Relaxed structures from a DFT study of Al substituting for Si at the (011) twin boundary in C54 TiSi2

They can include metastable forms and reference structures, such as a clean host or a free molecule. Learned potentials proposed many of the starting structures, and made any amorphous part.

A bicrystal and its third vector (1 Al, 127 Si and 64 Ti atoms), relaxed in r2SCAN:
192
Lattice="9.5577 5.9227 -0.0004 -9.5577 5.9227 -0.0017 0.0017 -0.0042 23.9149" pbc="T T T"
Ti -0.639 1.708 0.001
Ti -4.142 4.67 0
Ti 0.637 4.67 0
Ti 5.416 4.67 0.002
Ti -5.418 7.631 -0.001
Ti -0.639 7.631 0
Ti 4.14 7.631 0
Ti 0.637 10.592 0
Si -3.001 2.648 1.155
Si 1.777 2.646 1.154
Si -6.559 5.608 1.154
Si -1.779 5.609 1.154
Si 3 5.608 1.154
Si 7.779 5.607 1.156
Si -3.001 8.569 1.154
Si 1.777 8.569 1.154
Si 0.603 0.645 1.993
Si -5.384 3.608 1.992
Si -0.606 3.609 1.993
Si 4.174 3.607 1.992
Si -4.176 6.57 1.993
Si 0.603 6.57 1.994
Si 5.383 6.57 1.992
Si -0.605 9.53 1.994
Ti -1.778 1.571 3.025
Ti -3.002 4.534 3.026
Ti 1.777 4.534 3.025
Ti 6.557 4.532 3.029
Ti -6.558 7.493 3.024
Ti -1.78 7.494 3.028
Ti 2.999 7.495 3.026
Ti 1.777 10.454 3.026
Si 0.589 2.506 3.977
Si -5.369 5.465 3.978
Si -0.591 5.468 3.981
Si 4.188 5.467 3.976
Si -4.189 8.426 3.98
Si 0.588 8.426 3.982
Si 5.368 8.428 3.977
Si -0.592 11.386 3.98
Si -1.789 3.517 5.019
Si 2.991 3.518 5.017
Si -7.773 6.476 5.018
Si -2.992 6.479 5.023
Si 1.788 6.478 5.022
Si 6.566 6.482 5.017
Si -1.793 9.432 5.026
Si 2.991 9.438 5.021
Ti -0.595 1.479 5.971
Ti -4.183 4.438 5.976
Ti 0.596 4.438 5.974
Ti 5.376 4.441 5.969
Ti -5.378 7.395 5.969
Ti -0.597 7.399 5.984
Ti 4.181 7.399 5.973
Ti 0.598 10.357 5.974
Si -2.99 2.399 6.93
Si 1.786 2.402 6.924
Si -6.567 5.354 6.93
Si -1.787 5.356 6.933
Si 2.994 5.355 6.936
Si 7.777 5.365 6.92
Si 1.79 8.317 6.936
Si -3.007 8.335 6.975
Si 0.588 0.448 7.974
Si -5.368 3.406 7.974
Si -0.585 3.407 7.974
Si 4.185 3.41 7.958
Si -4.191 6.356 7.966
Si 0.596 6.365 7.981
Si 5.365 6.375 7.961
Si -0.588 9.337 7.977
Ti -1.776 1.376 8.924
Ti -2.996 4.332 8.927
Ti 1.781 4.335 8.938
Ti 6.581 4.39 8.905
Ti -6.591 7.288 8.905
Ti -1.749 7.281 8.923
Ti 3.004 7.298 8.932
Ti 1.782 10.265 8.931
Al -4.186 8.222 9.945
Si 0.61 2.296 9.969
Si 4.195 5.242 9.959
Si -5.365 5.296 9.977
Si -0.599 5.252 9.974
Si 0.603 8.226 9.966
Si 5.382 8.226 9.963
Si -0.609 11.177 9.966
Si 3.04 3.238 10.802
Si -1.776 3.257 10.807
Si -7.779 6.218 10.81
Si -2.981 6.199 10.817
Si 1.784 6.223 10.807
Si 6.564 6.237 10.809
Si -1.827 9.172 10.792
Si 3.012 9.193 10.801
Ti -0.634 1.237 11.964
Ti -4.142 4.191 11.968
Ti 0.643 4.195 11.961
Ti 5.421 4.238 11.995
Ti -5.445 7.122 12.013
Ti -0.629 7.161 11.962
Ti 4.143 7.157 11.96
Ti 0.634 10.115 11.961
Si -1.777 3.26 13.117
Si 3.005 3.265 13.122
Si -7.785 6.216 13.119
Si -3.004 6.214 13.122
Si 1.78 6.222 13.116
Si 6.565 6.234 13.121
Si -1.779 9.183 13.108
Si 2.995 9.179 13.113
Si -4.17 8.227 13.95
Si 0.605 2.298 13.958
Si -5.381 5.245 13.971
Si -0.602 5.259 13.954
Si 4.169 5.268 13.965
Si 0.604 8.22 13.957
Si 5.38 8.223 13.96
Si -0.605 11.18 13.955
Ti -1.776 1.376 14.993
Ti -2.998 4.331 14.996
Ti 1.778 4.335 14.993
Ti 6.559 4.336 14.99
Ti -6.555 7.294 14.987
Ti -1.777 7.296 14.987
Ti 3 7.297 14.994
Ti 1.778 10.254 14.992
Si 0.59 0.438 15.942
Si -5.367 3.398 15.948
Si -0.588 3.402 15.944
Si 4.192 3.398 15.945
Si -4.185 6.361 15.946
Si 0.589 6.363 15.944
Si 5.37 6.363 15.945
Si -0.588 9.323 15.943
Si -2.991 2.389 16.987
Si 1.789 2.388 16.984
Si 7.772 5.35 16.987
Si -6.564 5.35 16.986
Si -1.785 5.351 16.986
Si 2.994 5.351 16.986
Si -2.989 8.312 16.984
Si 1.788 8.311 16.987
Ti -0.594 1.468 17.941
Ti -4.181 4.43 17.942
Ti 0.598 4.429 17.94
Ti 5.377 4.429 17.942
Ti -5.373 7.39 17.939
Ti -0.594 7.391 17.941
Ti 4.184 7.39 17.942
Ti 0.597 10.352 17.94
Si -1.785 3.508 18.895
Si 2.994 3.508 18.894
Si -7.769 6.47 18.892
Si -2.99 6.47 18.895
Si 1.789 6.469 18.895
Si 6.568 6.47 18.895
Si -1.786 9.432 18.894
Si 2.994 9.431 18.895
Si 0.592 2.497 19.936
Si -5.367 5.458 19.937
Si -0.587 5.458 19.937
Si 4.191 5.458 19.936
Si -4.187 8.419 19.936
Si 0.592 8.42 19.936
Si 5.371 8.419 19.937
Si -0.588 11.381 19.936
Ti -1.776 1.563 20.889
Ti -2.999 4.524 20.889
Ti 1.78 4.524 20.889
Ti 6.559 4.525 20.891
Ti -6.555 7.486 20.887
Ti -1.776 7.486 20.889
Ti 3.003 7.486 20.889
Ti 1.78 10.447 20.889
Si 0.607 0.638 21.922
Si -5.381 3.6 21.923
Si -0.602 3.6 21.923
Si 4.177 3.6 21.923
Si -4.172 6.561 21.922
Si 0.607 6.561 21.923
Si 5.385 6.561 21.923
Si -0.602 9.523 21.922
Si -2.998 2.638 22.761
Si 1.781 2.638 22.761
Si -6.555 5.6 22.761
Si -1.776 5.6 22.761
Si 3.003 5.599 22.761
Si 7.782 5.6 22.763
Si -2.998 8.561 22.761
Si 1.781 8.561 22.761

A bicrystal and its third vector (128 Si and 64 Ti atoms), relaxed in r2SCAN:
192
Lattice="9.5577 5.9227 0 -9.5577 5.9227 0 0 0 23.896" pbc="T T T"
Ti -0.639 1.714 0
Ti -4.14 4.675 0
Ti 0.639 4.675 0
Ti 5.418 4.675 0
Ti -5.418 7.637 0
Ti -0.639 7.637 0
Ti 4.14 7.637 0
Ti 0.639 10.598 0
Si -3.001 2.651 1.154
Si 1.778 2.651 1.154
Si -6.557 5.613 1.154
Si -1.778 5.613 1.154
Si 3.001 5.613 1.154
Si 7.78 5.613 1.154
Si -3.001 8.574 1.154
Si 1.778 8.574 1.154
Si 0.605 0.652 1.993
Si -5.383 3.613 1.993
Si -0.605 3.613 1.993
Si 4.174 3.613 1.993
Si -4.174 6.574 1.993
Si 0.605 6.574 1.993
Si 5.383 6.574 1.993
Si -0.605 9.536 1.993
Ti -1.778 1.577 3.026
Ti -3.001 4.538 3.026
Ti 1.778 4.538 3.026
Ti 6.556 4.538 3.026
Ti -6.556 7.499 3.026
Ti -1.778 7.499 3.026
Ti 3.001 7.499 3.026
Ti 1.778 10.461 3.026
Si 0.59 2.51 3.978
Si -5.369 5.471 3.978
Si -0.59 5.471 3.978
Si 4.189 5.471 3.978
Si -4.189 8.433 3.978
Si 0.59 8.433 3.978
Si 5.369 8.433 3.978
Si -0.59 11.394 3.978
Si -1.787 3.521 5.02
Si 2.992 3.521 5.02
Si -7.771 6.482 5.02
Si -2.992 6.482 5.02
Si 1.787 6.482 5.02
Si 6.565 6.482 5.02
Si -1.787 9.444 5.02
Si 2.992 9.444 5.02
Ti -0.597 1.481 5.974
Ti -4.182 4.442 5.974
Ti 0.597 4.442 5.974
Ti 5.376 4.442 5.974
Ti -5.376 7.403 5.974
Ti -0.597 7.403 5.974
Ti 4.182 7.403 5.974
Ti 0.597 10.365 5.974
Si -2.992 2.402 6.928
Si 1.787 2.402 6.928
Si -6.565 5.363 6.928
Si -1.787 5.363 6.928
Si 2.992 5.363 6.928
Si 7.771 5.363 6.928
Si -2.992 8.324 6.928
Si 1.787 8.324 6.928
Si 0.59 0.451 7.97
Si -5.369 3.413 7.97
Si -0.59 3.413 7.97
Si 4.189 3.413 7.97
Si -4.189 6.374 7.97
Si 0.59 6.374 7.97
Si 5.369 6.374 7.97
Si -0.59 9.336 7.97
Ti -1.778 1.385 8.922
Ti -3.001 4.346 8.922
Ti 1.778 4.346 8.922
Ti 6.556 4.346 8.922
Ti -6.556 7.308 8.922
Ti -1.778 7.308 8.922
Ti 3.001 7.308 8.922
Ti 1.778 10.269 8.922
Si 0.605 2.31 9.955
Si -5.383 5.271 9.955
Si -0.605 5.271 9.955
Si 4.174 5.271 9.955
Si -4.174 8.232 9.955
Si 0.605 8.232 9.955
Si 5.383 8.232 9.955
Si -0.605 11.194 9.955
Si -1.778 3.272 10.794
Si 3.001 3.272 10.794
Si -7.78 6.233 10.794
Si -3.001 6.233 10.794
Si 1.778 6.233 10.794
Si 6.557 6.233 10.794
Si -1.778 9.194 10.794
Si 3.001 9.194 10.794
Ti -0.639 1.248 11.948
Ti -4.14 4.209 11.948
Ti 0.639 4.209 11.948
Ti 5.418 4.209 11.948
Ti -5.418 7.17 11.948
Ti -0.639 7.17 11.948
Ti 4.14 7.17 11.948
Ti 0.639 10.132 11.948
Si -1.778 3.272 13.102
Si 3.001 3.272 13.102
Si -7.78 6.233 13.102
Si -3.001 6.233 13.102
Si 1.778 6.233 13.102
Si 6.557 6.233 13.102
Si -1.778 9.194 13.102
Si 3.001 9.194 13.102
Si 0.605 2.31 13.941
Si -5.383 5.271 13.941
Si -0.605 5.271 13.941
Si 4.174 5.271 13.941
Si -4.174 8.232 13.941
Si 0.605 8.232 13.941
Si 5.383 8.232 13.941
Si -0.605 11.194 13.941
Ti -1.778 1.385 14.974
Ti -3.001 4.346 14.974
Ti 1.778 4.346 14.974
Ti 6.556 4.346 14.974
Ti -6.556 7.308 14.974
Ti -1.778 7.308 14.974
Ti 3.001 7.308 14.974
Ti 1.778 10.269 14.974
Si 0.59 0.451 15.926
Si -5.369 3.413 15.926
Si -0.59 3.413 15.926
Si 4.189 3.413 15.926
Si -4.189 6.374 15.926
Si 0.59 6.374 15.926
Si 5.369 6.374 15.926
Si -0.59 9.336 15.926
Si -2.992 2.402 16.968
Si 1.787 2.402 16.968
Si -6.565 5.363 16.968
Si -1.787 5.363 16.968
Si 2.992 5.363 16.968
Si 7.771 5.363 16.968
Si -2.992 8.324 16.968
Si 1.787 8.324 16.968
Ti -0.597 1.481 17.922
Ti -4.182 4.442 17.922
Ti 0.597 4.442 17.922
Ti 5.376 4.442 17.922
Ti -5.376 7.403 17.922
Ti -0.597 7.403 17.922
Ti 4.182 7.403 17.922
Ti 0.597 10.365 17.922
Si -1.787 3.521 18.876
Si 2.992 3.521 18.876
Si -7.771 6.482 18.876
Si -2.992 6.482 18.876
Si 1.787 6.482 18.876
Si 6.565 6.482 18.876
Si -1.787 9.444 18.876
Si 2.992 9.444 18.876
Si 0.59 2.51 19.918
Si -5.369 5.471 19.918
Si -0.59 5.471 19.918
Si 4.189 5.471 19.918
Si -4.189 8.433 19.918
Si 0.59 8.433 19.918
Si 5.369 8.433 19.918
Si -0.59 11.394 19.918
Ti -1.778 1.577 20.87
Ti -3.001 4.538 20.87
Ti 1.778 4.538 20.87
Ti 6.556 4.538 20.87
Ti -6.556 7.499 20.87
Ti -1.778 7.499 20.87
Ti 3.001 7.499 20.87
Ti 1.778 10.461 20.87
Si 0.605 0.652 21.903
Si -5.383 3.613 21.903
Si -0.605 3.613 21.903
Si 4.174 3.613 21.903
Si -4.174 6.574 21.903
Si 0.605 6.574 21.903
Si 5.383 6.574 21.903
Si -0.605 9.536 21.903
Si -3.001 2.651 22.742
Si 1.778 2.651 22.742
Si -6.557 5.613 22.742
Si -1.778 5.613 22.742
Si 3.001 5.613 22.742
Si 7.78 5.613 22.742
Si -3.001 8.574 22.742
Si 1.778 8.574 22.742

A bicrystal and its third vector (1 Al, 31 Si and 16 Ti atoms), relaxed in r2SCAN:
48
Lattice="4.7789 0 0.0009 0 5.9227 -0.0035 0.0045 -0.0142 23.971" pbc="T T T"
Si 1.775 2.653 1.149
Si 3 5.615 1.149
Si 0.602 0.652 1.986
Si 4.173 3.614 1.983
Ti 2.999 1.578 3.02
Ti 1.778 4.54 3.019
Si 0.589 2.512 3.975
Si 4.185 5.473 3.974
Si 1.786 0.564 5.014
Si 2.986 3.515 5.012
Ti 4.181 1.482 5.967
Ti 0.599 4.447 5.963
Si 3 5.36 6.921
Si 1.779 2.425 6.971
Si 0.59 0.446 7.966
Si 4.194 3.419 7.966
Ti 3.002 1.336 8.908
Ti 1.818 4.384 8.925
Al 0.594 2.3 9.979
Si 4.209 5.249 10.007
Si 3 3.218 10.814
Si 1.806 0.284 10.858
Ti 0.643 4.211 12.036
Ti 4.132 1.186 12.053
Si 1.779 0.288 13.17
Si 3.002 3.249 13.151
Si 0.607 2.294 13.998
Si 4.174 5.237 14.02
Ti 3.005 1.361 15.038
Ti 1.785 4.318 15.042
Si 0.596 0.423 15.995
Si 4.197 3.383 15.997
Si 1.792 2.374 17.034
Si 2.998 5.336 17.037
Ti 4.19 1.453 17.992
Ti 0.602 4.415 17.992
Si 1.793 0.534 18.945
Si 2.999 3.495 18.945
Si 0.598 2.483 19.987
Si 4.195 5.444 19.987
Ti 3.008 1.55 20.939
Ti 1.785 4.51 20.939
Si 0.613 0.623 21.973
Si 4.181 3.585 21.974
Si 1.784 2.624 22.811
Si 3.008 5.585 22.811
Ti 4.144 1.701 23.964
Ti 0.64 4.662 23.965

A bicrystal and its third vector (TiSi2), relaxed in r2SCAN:
{"group": "Pbcm", "cell": {"a": 4.779, "b": 5.923, "c": 23.893}, "sites": [["Si", "8e", 0.1236, 0.0762, 0.0835], ["Si", "8e", 0.1266, 0.1096, 0.6667], ["Si", "8e", 0.372, 0.0527, 0.2017], ["Si", "8e", 0.3738, 0.0946, 0.5399], ["Ti", "4c", 0.1249, 0.75, 0], ["Ti", "4d", 0.1334, 0.7109, 0.25], ["Ti", "8e", 0.3721, 0.734, 0.1233]]}
